Relaxed surfaces of NbRuP (Pnma)

Miller indices refer to the conventional cell with roughly a = 6.3 Å, b = 3.7 Å, c = 7.2 Å. A slab's termination, or an adsorbate's site, needn't be the most stable one. Unless it was free, the lattice is the bulk crystal's, which may come from another functional.

A (210) slab with N added as an adsorbate (NNb12P12Ru12), relaxed in RPBE with the first 18 atoms held:
37
Lattice="7.2344 0 0 0 9.8554 0 0 0 21.0465" pbc="T T F"
P 6.369 2.394 6.169
P 4.483 7.321 6.169
Nb 4.898 4.776 6.538
Nb 5.954 9.704 6.538
Ru 4.093 1.982 6.791
Ru 6.759 6.909 6.791
Ru 0.403 4.264 6.966
Ru 3.214 9.191 6.966
Nb 1.303 1.46 7.404
P 2.674 3.783 7.377
Nb 2.314 6.388 7.404
P 0.943 8.71 7.377
P 4.517 0.4 8.572
P 6.334 5.328 8.572
Nb 5.989 2.683 8.785
Nb 4.862 7.611 8.785
Ru 4.066 4.815 9.175
Ru 6.786 9.743 9.175
Ru 3.207 2.185 9.42
Ru 0.417 7.136 9.364
Nb 1.288 4.342 9.672
Nb 2.365 9.242 9.679
P 0.86 1.674 9.926
P 2.731 6.616 9.918
P 4.588 3.316 11.146
Nb 5.966 5.541 11.138
P 6.309 8.134 11.14
Nb 4.941 0.664 11.275
Ru 4.045 7.677 11.522
Ru 6.862 2.75 11.654
Ru 3.138 5.079 11.736
Ru 0.443 0.137 11.823
Nb 2.401 2.26 11.901
Nb 1.304 7.193 11.971
P 0.9 4.636 12.329
P 2.734 9.516 12.326
N 6.244 1.172 12.694

A (210) slab with N added as an adsorbate (NNb12P12Ru12), relaxed in RPBE with the first 18 atoms held:
37
Lattice="7.2344 0 0 0 9.8554 0 0 0 21.0465" pbc="T T F"
P 6.369 2.394 6.169
P 4.483 7.321 6.169
Nb 4.898 4.776 6.538
Nb 5.954 9.704 6.538
Ru 4.093 1.982 6.791
Ru 6.759 6.909 6.791
Ru 0.403 4.264 6.966
Ru 3.214 9.191 6.966
Nb 1.303 1.46 7.404
P 2.674 3.783 7.377
Nb 2.314 6.388 7.404
P 0.943 8.71 7.377
P 4.517 0.4 8.572
P 6.334 5.328 8.572
Nb 5.989 2.683 8.785
Nb 4.862 7.611 8.785
Ru 4.066 4.815 9.175
Ru 6.786 9.743 9.175
Ru 3.191 2.209 9.377
Ru 0.424 7.095 9.437
Nb 1.269 4.297 9.66
Nb 2.343 9.249 9.669
P 0.905 1.664 9.924
P 2.726 6.595 9.955
Nb 4.888 0.681 11.137
P 6.249 8.287 11.109
P 4.589 3.315 11.168
Nb 5.903 5.719 11.296
Ru 6.853 2.748 11.513
Ru 3.979 7.746 11.543
Ru 0.487 0.15 11.747
Ru 3.09 5.069 11.733
Nb 2.409 2.207 11.976
Nb 1.226 7.28 12.044
P 0.974 4.399 12.407
P 2.737 9.573 12.375
N 0.057 5.796 12.837
